Relaxed surfaces of Zr2Sc3Bi3 (P63/mcm)

Miller indices refer to the conventional cell with roughly a = 8.7 Å, c = 5.9 Å. A slab's termination, or an adsorbate's site, needn't be the most stable one. Unless it was free, the lattice is the bulk crystal's, which may come from another functional.

A (0001) slab with CH3 added as an adsorbate (Bi12CH3Sc12Zr8), relaxed in r2SCAN with the first 23 atoms held:
36
Lattice="8.6948 0 0 -4.3474 7.5299 0 0 0 26.8495" pbc="T T F"
Zr 4.347 2.51 6.497
Bi 1.563 2.901 7.418
Bi -2.617 4.725 7.418
Bi 1.053 7.433 7.418
Sc 2.363 0.062 7.963
Sc 7.46 2.015 7.963
Sc 3.219 5.453 7.963
Zr 0 5.02 9.123
Zr 4.347 2.51 9.196
Sc 6.416 0.009 10.626
Sc 1.147 1.969 10.626
Sc 5.479 5.552 10.626
Bi -1.635 2.887 10.733
Bi 2.665 4.67 10.733
Bi -1.029 7.503 10.733
Zr 4.347 2.51 12.138
Zr 0 5.02 12.212
Bi 5.377 0.027 13.617
Bi 1.683 2.86 13.617
Bi 5.983 4.643 13.617
Sc -1.132 1.978 13.723
Sc 3.2 5.561 13.723
Sc -2.068 7.521 13.723
Zr 4.333 2.508 15.219
Zr 0.015 5.012 15.158
Sc -3.066 5.557 16.38
Sc 1.991 7.521 16.378
Sc 1.145 2.182 16.641
Bi 6.896 2.838 16.819
Bi 2.857 4.751 16.771
Bi 3.357 0.043 16.947
Zr 0.123 4.799 17.899
H 0.814 1.692 18.927
C 0.906 2.792 18.989
H 1.858 2.974 19.5
H 0.101 3.032 19.707

A (0001) slab with CH3 added as an adsorbate (Bi12CH3Sc12Zr8), relaxed in r2SCAN with the first 23 atoms held:
36
Lattice="8.6948 0 0 -4.3474 7.5299 0 0 0 26.8495" pbc="T T F"
Zr 4.347 2.51 6.497
Bi 1.563 2.901 7.418
Bi -2.617 4.725 7.418
Bi 1.053 7.433 7.418
Sc 2.363 0.062 7.963
Sc 7.46 2.015 7.963
Sc 3.219 5.453 7.963
Zr 0 5.02 9.123
Zr 4.347 2.51 9.196
Sc 6.416 0.009 10.626
Sc 1.147 1.969 10.626
Sc 5.479 5.552 10.626
Bi -1.635 2.887 10.733
Bi 2.665 4.67 10.733
Bi -1.029 7.503 10.733
Zr 4.347 2.51 12.138
Zr 0 5.02 12.212
Bi 5.377 0.027 13.617
Bi 1.683 2.86 13.617
Bi 5.983 4.643 13.617
Sc -1.132 1.978 13.723
Sc 3.2 5.561 13.723
Sc -2.068 7.521 13.723
Zr -0.001 5.021 15.113
Zr 4.347 2.51 15.226
Sc 1.134 2.072 16.394
Sc -3.124 5.51 16.393
Sc 1.984 7.478 16.394
Bi 3.293 0.078 16.903
Bi 6.977 2.814 16.909
Bi 2.765 4.636 16.904
Zr -0.002 5.022 17.979
C -0.004 5.022 20.208
H 0.349 4.062 20.598
H -1.014 5.195 20.594
H 0.649 5.809 20.6

A (0001) slab with CH3 added as an adsorbate (Bi12CH3Sc12Zr8), relaxed in r2SCAN with the first 23 atoms held:
36
Lattice="8.6948 0 0 -4.3474 7.5299 0 0 0 26.8495" pbc="T T F"
Zr 4.347 2.51 6.497
Bi 1.563 2.901 7.418
Bi -2.617 4.725 7.418
Bi 1.053 7.433 7.418
Sc 2.363 0.062 7.963
Sc 7.46 2.015 7.963
Sc 3.219 5.453 7.963
Zr 0 5.02 9.123
Zr 4.347 2.51 9.196
Sc 6.416 0.009 10.626
Sc 1.147 1.969 10.626
Sc 5.479 5.552 10.626
Bi -1.635 2.887 10.733
Bi 2.665 4.67 10.733
Bi -1.029 7.503 10.733
Zr 4.347 2.51 12.138
Zr 0 5.02 12.212
Bi 5.377 0.027 13.617
Bi 1.683 2.86 13.617
Bi 5.983 4.643 13.617
Sc -1.132 1.978 13.723
Sc 3.2 5.561 13.723
Sc -2.068 7.521 13.723
Zr 0 5.02 15.125
Zr 4.347 2.51 15.203
Sc 0.955 1.775 16.4
Sc -3.287 5.813 16.4
Sc 2.332 7.471 16.4
Bi 3.478 0.093 16.873
Bi 6.875 2.965 16.874
Bi 2.688 4.471 16.874
C 0 0 17.945
Zr -0.001 5.02 17.861
H -3.819 6.693 18.449
H 0.461 0.875 18.45
H 3.359 7.491 18.451
